Relaxed structures: P6/mmm ThIr5(10-10) on Cmc21 SrBi2Ta2O9(110)

3 cells of ThIr5(10-10) on 1 of SrBi2Ta2O9(110), with [1-210] along [001]; the film is strained by +4.5% and −2.4% in the plane and −1.5% along its normal. The learned potential PET-MAD placed the film on the substrate, for up to three pairs of terminations. DFT then relaxed up to 6 Å on each side of the interface, with the rest of the substrate held and the rest of the film rigid, and the same atoms of each slab alone.

The interface (16 Bi, 45 Ir, 72 O, 8 Sr, 16 Ta and 9 Th atoms), relaxed in r2SCAN+rVV10:
166
Lattice="5.518 0 0 0 12.6828 0 0 0 48" pbc="T T F"
O 1.288 2.88 6.65
O 3.264 0.934 7.549
O 1.29 6.803 7.486
Bi 5.273 12.46 7.503
O 3.148 4.703 7.723
Ta 2.679 2.717 7.797
Sr 0.076 4.666 7.915
O 1.182 10.9 8.265
O 4.048 10.924 8.269
Ta 2.616 6.498 8.674
O 4.353 2.807 9.185
O 1.596 2.759 9.31
Bi 5.343 9.416 9.323
O 2.967 8.201 9.365
O 0.129 0.379 9.497
Bi 2.545 11.751 9.655
O 1.507 5.699 9.931
O 4.311 5.867 9.906
Ta 0.049 2.052 10.452
O 1.322 10.308 10.875
O 4.072 10.301 10.933
Sr 2.893 3.949 11.031
O 0.139 3.878 11.266
Ta 0.047 5.983 11.349
O 0.293 7.828 11.394
O 1.54 1.565 11.75
O 4.296 1.582 11.83
Bi 2.533 8.765 11.784
O 1.605 5.697 12.613
Bi 5.305 11.14 12.704
O 4.364 5.646 12.843
O 2.911 12.071 13.101
Ta 2.833 1.266 13.171
O 2.891 3.369 13.398
Sr 0.034 3.321 13.612
O 1.296 9.641 13.56
O 4.055 9.617 13.666
Ta 2.833 5.368 14.088
O 1.41 1.364 14.514
O 4.169 1.327 14.679
O 2.911 7.098 14.824
Bi 5.305 8.108 14.861
Bi 2.546 10.609 15.078
O 0.152 11.62 15.116
O 1.41 4.707 15.261
O 4.169 4.671 15.426
Ta 0.073 0.667 15.852
Sr 2.792 2.714 16.328
O 1.296 9.101 16.274
O 4.055 9.077 16.38
O 0.132 2.666 16.542
Ta 0.073 4.769 16.768
O 0.152 6.647 16.839
O 1.605 0.389 17.096
Bi 2.546 7.578 17.235
O 4.364 0.338 17.327
O 1.605 4.49 18.013
Bi 5.305 9.933 18.104
O 4.364 4.439 18.243
O 2.911 10.864 18.501
Ta 2.833 0.059 18.571
O 2.891 2.162 18.798
Sr 0.034 2.114 19.011
O 1.296 8.434 18.959
O 4.055 8.41 19.066
Ta 2.833 4.161 19.488
O 1.41 0.157 19.914
O 4.169 0.12 20.078
O 2.911 5.891 20.224
Bi 5.305 6.901 20.261
Bi 2.546 9.402 20.478
O 0.152 10.413 20.516
O 1.41 3.501 20.661
O 4.169 3.464 20.826
Ta 0.073 12.143 21.251
Sr 2.792 1.507 21.728
O 1.296 7.894 21.674
O 4.055 7.87 21.78
O 0.132 1.459 21.942
Ta 0.073 3.562 22.168
O 0.152 5.44 22.239
O 1.605 11.865 22.496
Bi 2.546 6.371 22.635
O 4.364 11.813 22.727
O 1.567 3.263 23.434
Bi 5.317 8.687 23.494
O 4.314 3.156 23.552
O 2.902 9.715 23.967
Ta 2.831 11.579 23.956
O 2.832 0.949 24.165
Sr 0.071 0.961 24.376
O 1.28 7.245 24.429
O 4.014 7.237 24.438
Ta 2.878 2.961 24.882
O 3.115 4.751 25.447
O 1.506 11.665 25.442
O 4.206 11.679 25.506
Bi 4.995 5.866 25.824
O 0.194 9.299 25.871
Bi 2.425 8.353 25.961
O 4.18 2.171 26.091
O 1.403 2.34 26.06
Ta 0.045 10.991 26.622
Sr 2.762 0.383 27.132
O 4.106 7.121 27.274
O 0.13 0.23 27.4
Ta 0.103 2.307 27.605
O 5.101 4.195 27.731
O 1.27 7.9 28.003
Bi 2.142 4.647 28.091
O 4.617 10.488 28.231
O 4.182 1.834 28.827
Th 4.888 8.316 29.138
Ir 1.8 2.297 29.543
Ir 1.921 6.751 29.631
Ir 1.957 10.728 29.64
Th 5.059 12.505 29.788
Th 4.74 4.162 30.115
Ir 2.256 0.229 31.032
Ir 1.976 4.486 30.984
Ir 1.775 8.711 31.247
Ir 0.56 2.242 31.925
Ir 0.614 6.44 31.938
Ir 3.347 6.634 31.863
Ir 3.383 10.614 31.901
Ir 0.723 10.983 32.023
Ir 3.237 2.432 32.066
Ir 5.016 8.704 32.409
Ir 4.443 0.207 32.648
Ir 4.725 4.478 32.942
Ir 4.727 6.717 34.139
Ir 4.821 2.282 34.201
Ir 4.779 10.762 34.181
Th 1.881 0.216 34.298
Th 1.958 4.434 34.278
Th 2.022 8.69 34.337
Ir 4.723 0.243 35.716
Ir 4.723 4.471 35.716
Ir 4.723 8.699 35.716
Ir 0.585 2.361 36.471
Ir 3.347 2.357 36.475
Ir 0.585 6.589 36.471
Ir 3.347 6.585 36.475
Ir 0.585 10.816 36.471
Ir 3.347 10.812 36.475
Ir 1.963 0.276 37.286
Ir 1.963 4.504 37.286
Ir 1.963 8.731 37.286
Th 4.721 4.124 38.612
Th 4.721 8.351 38.612
Th 4.721 12.579 38.612
Ir 1.964 2.426 38.76
Ir 1.964 6.653 38.76
Ir 1.964 10.881 38.76
Ir 0.522 1.609 40.744
Ir 3.426 1.611 40.746
Ir 0.522 5.837 40.744
Ir 3.426 5.838 40.746
Ir 0.522 10.064 40.744
Ir 3.426 10.066 40.746
Ir 1.975 3.745 41.061
Ir 1.975 7.972 41.061
Ir 1.975 12.2 41.061
Ir 4.729 3.724 41.421
Ir 4.729 7.952 41.421
Ir 4.729 12.179 41.421

The strained slab of P6/mmm ThIr5(10-10) alone (45 Ir and 9 Th atoms), relaxed in r2SCAN+rVV10:
54
Lattice="5.518 0 0 0 12.6828 0 0 0 25.6" pbc="T T F"
Ir 2.088 2.384 6.854
Ir 2.087 6.608 6.858
Ir 2.081 10.82 6.856
Th 4.707 0.263 7.278
Th 4.652 4.484 7.277
Th 4.626 8.718 7.276
Ir 1.981 0.262 8.259
Ir 1.935 4.488 8.275
Ir 1.91 8.717 8.283
Ir 0.609 2.359 9.112
Ir 0.607 6.593 9.106
Ir 0.609 10.852 9.112
Ir 3.313 2.382 9.184
Ir 3.311 6.604 9.186
Ir 3.311 10.813 9.184
Ir 4.703 0.261 10.012
Ir 4.737 4.489 10.011
Ir 4.755 8.717 10.006
Ir 4.776 2.377 11.415
Ir 4.771 6.606 11.415
Ir 4.768 10.832 11.416
Th 1.962 0.257 11.523
Th 1.996 4.487 11.53
Th 2.012 8.713 11.534
Ir 4.777 0.267 12.948
Ir 4.777 4.494 12.948
Ir 4.777 8.722 12.948
Ir 0.639 2.384 13.704
Ir 3.401 2.38 13.708
Ir 0.639 6.612 13.704
Ir 3.401 6.608 13.708
Ir 0.639 10.839 13.704
Ir 3.401 10.835 13.708
Ir 2.017 0.299 14.519
Ir 2.017 4.527 14.519
Ir 2.017 8.754 14.519
Th 4.776 4.147 15.845
Th 4.776 8.374 15.845
Th 4.776 12.602 15.845
Ir 2.019 2.449 15.993
Ir 2.019 6.676 15.993
Ir 2.019 10.904 15.993
Ir 0.577 1.632 17.977
Ir 3.48 1.634 17.979
Ir 0.577 5.86 17.977
Ir 3.48 5.861 17.979
Ir 0.577 10.087 17.977
Ir 3.48 10.089 17.979
Ir 2.03 3.768 18.294
Ir 2.03 7.995 18.294
Ir 2.03 12.223 18.294
Ir 4.783 3.747 18.654
Ir 4.783 7.975 18.654
Ir 4.783 12.202 18.654

The interface (16 Bi, 45 Ir, 72 O, 8 Sr, 16 Ta and 9 Th atoms), relaxed in r2SCAN+rVV10:
166
Lattice="5.518 0 0 0 12.6828 0 0 0 48" pbc="T T F"
O 4.384 2.935 6.638
Bi 5.144 12.446 7.54
O 4.402 6.857 7.613
O 2.932 0.794 7.767
O 2.576 4.728 7.791
Ta 3.066 2.692 7.857
Sr 0.105 4.697 7.907
O 3.942 10.881 8.269
O 1.067 10.964 8.281
Ta 3.025 6.511 8.746
O 1.325 2.687 9.063
O 4.146 2.891 9.345
Bi 5.328 9.42 9.346
O 2.636 8.227 9.4
O 5.325 0.382 9.542
Bi 2.518 11.798 9.637
O 1.29 5.866 9.826
O 4.091 5.793 10.104
Ta 0.131 2.049 10.46
O 1.242 10.315 10.891
O 4.011 10.302 10.937
Sr 2.751 3.953 11.041
O 0.146 3.862 11.251
Ta 0.133 6.027 11.366
O 0.121 7.863 11.469
O 1.548 1.545 11.68
Bi 2.526 8.796 11.759
O 4.291 1.6 11.881
O 1.605 5.697 12.618
Bi 5.305 11.14 12.709
O 4.364 5.646 12.849
O 2.911 12.071 13.106
Ta 2.833 1.266 13.176
O 2.891 3.369 13.403
Sr 0.034 3.321 13.617
O 1.296 9.641 13.565
O 4.055 9.617 13.671
Ta 2.833 5.368 14.093
O 1.41 1.364 14.519
O 4.169 1.327 14.684
O 2.911 7.098 14.829
Bi 5.305 8.108 14.867
Bi 2.546 10.609 15.083
O 0.152 11.62 15.121
O 1.41 4.707 15.266
O 4.169 4.671 15.431
Ta 0.073 0.667 15.857
Sr 2.792 2.714 16.333
O 1.296 9.101 16.279
O 4.055 9.077 16.385
O 0.132 2.666 16.547
Ta 0.073 4.769 16.773
O 0.152 6.647 16.844
O 1.605 0.389 17.101
Bi 2.546 7.578 17.24
O 4.364 0.338 17.332
O 1.605 4.49 18.018
Bi 5.305 9.933 18.109
O 4.364 4.439 18.248
O 2.911 10.864 18.506
Ta 2.833 0.059 18.576
O 2.891 2.162 18.803
Sr 0.034 2.114 19.016
O 1.296 8.434 18.965
O 4.055 8.41 19.071
Ta 2.833 4.161 19.493
O 1.41 0.157 19.919
O 4.169 0.12 20.084
O 2.911 5.891 20.229
Bi 5.305 6.901 20.266
Bi 2.546 9.402 20.483
O 0.152 10.413 20.521
O 1.41 3.501 20.666
O 4.169 3.464 20.831
Ta 0.073 12.143 21.256
Sr 2.792 1.507 21.733
O 1.296 7.894 21.679
O 4.055 7.87 21.785
O 0.132 1.459 21.947
Ta 0.073 3.562 22.173
O 0.152 5.44 22.244
O 1.605 11.865 22.501
Bi 2.546 6.371 22.64
O 4.364 11.813 22.732
O 1.568 3.179 23.377
Bi 5.354 8.674 23.513
O 4.308 3.25 23.602
O 2.991 9.718 23.939
Ta 2.865 11.572 23.953
O 2.857 0.952 24.177
Sr 0.043 0.981 24.38
O 1.389 7.285 24.364
O 4.168 7.199 24.61
Ta 2.787 2.988 24.881
O 2.458 4.771 25.391
O 1.405 11.607 25.407
O 4.101 11.72 25.546
Bi 0.506 5.861 25.785
O 5.292 9.32 25.91
O 1.441 2.219 26.049
O 4.216 2.321 26.116
Bi 3.083 8.4 26.078
Ta 0.065 11.012 26.607
Sr 2.848 0.428 27.129
O 1.38 7.128 27.244
O 0.066 0.238 27.407
Ta 0.012 2.335 27.622
O 0.54 4.206 27.75
O 4.202 7.964 28.027
Bi 3.469 4.692 28.076
O 0.974 10.462 28.235
O 1.461 1.864 28.839
Th 0.642 8.31 29.136
Ir 3.825 2.325 29.556
Ir 3.624 6.761 29.664
Ir 3.655 10.759 29.669
Th 0.565 12.515 29.794
Th 0.881 4.192 30.128
Ir 3.638 4.501 31.013
Ir 3.365 0.255 31.053
Ir 3.831 8.732 31.273
Ir 5.062 2.257 31.938
Ir 2.262 6.645 31.906
Ir 2.225 10.633 31.919
Ir 4.984 6.457 31.969
Ir 4.893 11.008 32.046
Ir 2.378 2.452 32.082
Ir 0.591 8.72 32.433
Ir 1.175 0.227 32.662
Ir 0.884 4.491 32.963
Ir 0.797 2.296 34.22
Ir 0.865 6.732 34.166
Ir 0.841 10.777 34.199
Th 3.735 0.227 34.32
Th 3.66 4.434 34.296
Th 3.592 8.701 34.361
Ir 0.895 0.259 35.736
Ir 0.895 4.486 35.736
Ir 0.895 8.714 35.736
Ir 2.275 2.376 36.492
Ir 5.037 2.372 36.495
Ir 2.275 6.604 36.492
Ir 5.037 6.6 36.495
Ir 2.275 10.831 36.492
Ir 5.037 10.827 36.495
Ir 3.653 0.291 37.306
Ir 3.653 4.519 37.306
Ir 3.653 8.746 37.306
Th 0.893 4.139 38.632
Th 0.893 8.366 38.632
Th 0.893 12.594 38.632
Ir 3.655 2.441 38.781
Ir 3.655 6.668 38.781
Ir 3.655 10.896 38.781
Ir 2.213 1.624 40.765
Ir 5.117 1.626 40.766
Ir 2.213 5.852 40.765
Ir 5.117 5.853 40.766
Ir 2.213 10.079 40.765
Ir 5.117 10.081 40.766
Ir 3.666 3.76 41.081
Ir 3.666 7.987 41.081
Ir 3.666 12.215 41.081
Ir 0.901 3.739 41.442
Ir 0.901 7.967 41.442
Ir 0.901 12.194 41.442

The interface (16 Bi, 45 Ir, 72 O, 8 Sr, 16 Ta and 9 Th atoms), relaxed in r2SCAN+rVV10:
166
Lattice="5.518 0 0 0 12.6828 0 0 0 50.4" pbc="T T F"
O 4.888 2.201 7.642
Bi 0.32 9.381 7.976
O 5.447 12.064 8.485
O 3.933 5.927 8.642
O 0.869 7.466 8.779
Ta 0.062 1.148 8.916
Sr 3.056 3.654 8.883
O 0.527 4.237 9.382
O 1.656 10.076 9.375
O 4.484 9.497 9.52
Ta 5.47 5.964 9.622
O 1.774 1.57 9.756
O 4.438 1.563 10.351
Bi 2.668 8.486 10.428
Bi 5.435 10.914 10.947
O 1.587 6.089 11.084
O 4.462 5.836 11.286
Ta 2.801 1.253 11.491
O 2.883 3.492 11.537
O 2.75 12.109 11.459
Sr 0.026 3.424 11.88
O 1.299 9.51 11.931
O 3.99 9.579 12.038
Ta 2.802 5.403 12.345
O 1.363 1.459 12.764
O 4.122 1.345 12.988
O 2.995 7.088 13.25
Bi 5.258 7.982 13.264
Bi 2.546 10.609 13.395
O 0.152 11.62 13.433
O 1.41 4.707 13.578
O 4.169 4.671 13.743
Ta 0.073 0.667 14.169
Sr 2.792 2.714 14.646
O 1.296 9.101 14.591
O 4.055 9.077 14.697
O 0.132 2.666 14.859
Ta 0.073 4.769 15.086
O 0.152 6.647 15.156
O 1.605 0.389 15.414
O 4.364 0.338 15.644
Bi 2.546 7.578 15.553
O 1.605 4.49 16.33
Bi 5.305 9.933 16.421
O 4.364 4.439 16.561
O 2.911 10.864 16.818
Ta 2.833 0.059 16.889
O 2.891 2.162 17.115
Sr 0.034 2.114 17.329
O 1.296 8.434 17.277
O 4.055 8.41 17.383
Ta 2.833 4.161 17.805
O 1.41 0.157 18.231
O 4.169 0.12 18.396
O 2.911 5.891 18.541
Bi 5.305 6.901 18.579
Bi 2.546 9.402 18.795
O 0.152 10.413 18.833
O 1.41 3.501 18.978
O 4.169 3.464 19.143
Ta 0.073 12.143 19.569
Sr 2.792 1.507 20.045
O 1.296 7.894 19.991
O 4.055 7.87 20.097
O 0.132 1.459 20.259
Ta 0.073 3.562 20.486
O 0.152 5.44 20.556
O 1.605 11.865 20.813
Bi 2.546 6.371 20.952
O 4.364 11.813 21.044
O 1.605 3.283 21.73
Bi 5.305 8.726 21.821
O 4.364 3.232 21.96
O 2.911 9.657 22.218
Ta 2.833 11.535 22.288
O 2.891 0.955 22.515
Sr 0.034 0.907 22.728
O 1.296 7.227 22.677
O 4.055 7.203 22.783
Ta 2.833 2.954 23.205
O 1.41 11.633 23.631
O 4.147 11.587 23.818
O 2.956 4.684 23.851
Bi 5.35 5.648 23.893
Bi 2.637 8.15 24.21
O 0.085 9.223 24.28
O 1.425 2.296 24.43
O 4.156 2.26 24.588
Ta 0.034 10.948 24.971
O 1.339 6.63 25.327
Sr 2.785 0.335 25.416
O 4.128 6.695 25.355
O 0.042 0.279 25.625
Ta 0.078 2.393 25.904
O 0.085 4.223 25.861
O 1.667 10.834 26.179
Bi 2.794 5.206 26.438
O 4.511 10.608 26.593
Bi 0.14 7.451 27.019
O 1.539 1.868 27.224
O 2.815 8.544 27.225
O 4.397 2.132 27.528
Ta 2.772 10.31 27.59
O 4.37 5.935 27.82
O 3.119 12.431 27.914
O 1.597 6.177 27.99
Sr 0.098 12.433 28.015
Ta 2.897 1.646 28.623
O 1.431 10.479 28.975
Bi 3.28 6.741 29.505
O 2.387 3.253 29.556
O 1.547 0.679 29.922
Ir 3.548 0.522 31.037
Ir 3.391 4.542 31.038
Ir 3.675 8.915 31.012
Th 0.672 2.529 31.132
Th 1.179 11.074 31.144
Th 0.684 6.757 31.515
Ir 3.523 6.738 32.529
Ir 3.895 10.984 32.49
Ir 3.332 2.496 32.682
Ir 5.036 0.553 33.19
Ir 4.933 4.543 33.277
Ir 2.235 8.976 33.328
Ir 2.306 0.192 33.416
Ir 2.195 4.708 33.383
Ir 4.921 8.774 33.358
Ir 1.068 2.473 34.017
Ir 0.572 10.99 34.039
Ir 0.812 6.744 34.269
Ir 0.755 0.399 35.596
Ir 0.756 4.554 35.58
Ir 0.806 8.904 35.591
Th 3.655 2.493 35.748
Th 3.567 6.726 35.658
Th 3.508 10.941 35.725
Ir 0.793 2.511 37.121
Ir 0.793 6.739 37.121
Ir 0.793 10.966 37.121
Ir 2.174 0.401 37.876
Ir 4.936 0.397 37.88
Ir 2.174 4.629 37.876
Ir 4.936 4.625 37.88
Ir 2.174 8.856 37.876
Ir 4.936 8.852 37.88
Ir 3.551 2.544 38.691
Ir 3.551 6.771 38.691
Ir 3.551 10.999 38.691
Th 0.792 2.164 40.017
Th 0.792 6.391 40.017
Th 0.792 10.619 40.017
Ir 3.553 0.466 40.165
Ir 3.553 4.693 40.165
Ir 3.553 8.921 40.165
Ir 2.111 3.877 42.149
Ir 2.111 8.104 42.149
Ir 2.111 12.332 42.149
Ir 5.015 3.878 42.151
Ir 5.015 8.106 42.151
Ir 5.015 12.334 42.151
Ir 3.564 1.784 42.466
Ir 3.564 6.012 42.466
Ir 3.564 10.24 42.466
Ir 0.8 1.764 42.826
Ir 0.8 5.992 42.826
Ir 0.8 10.219 42.826
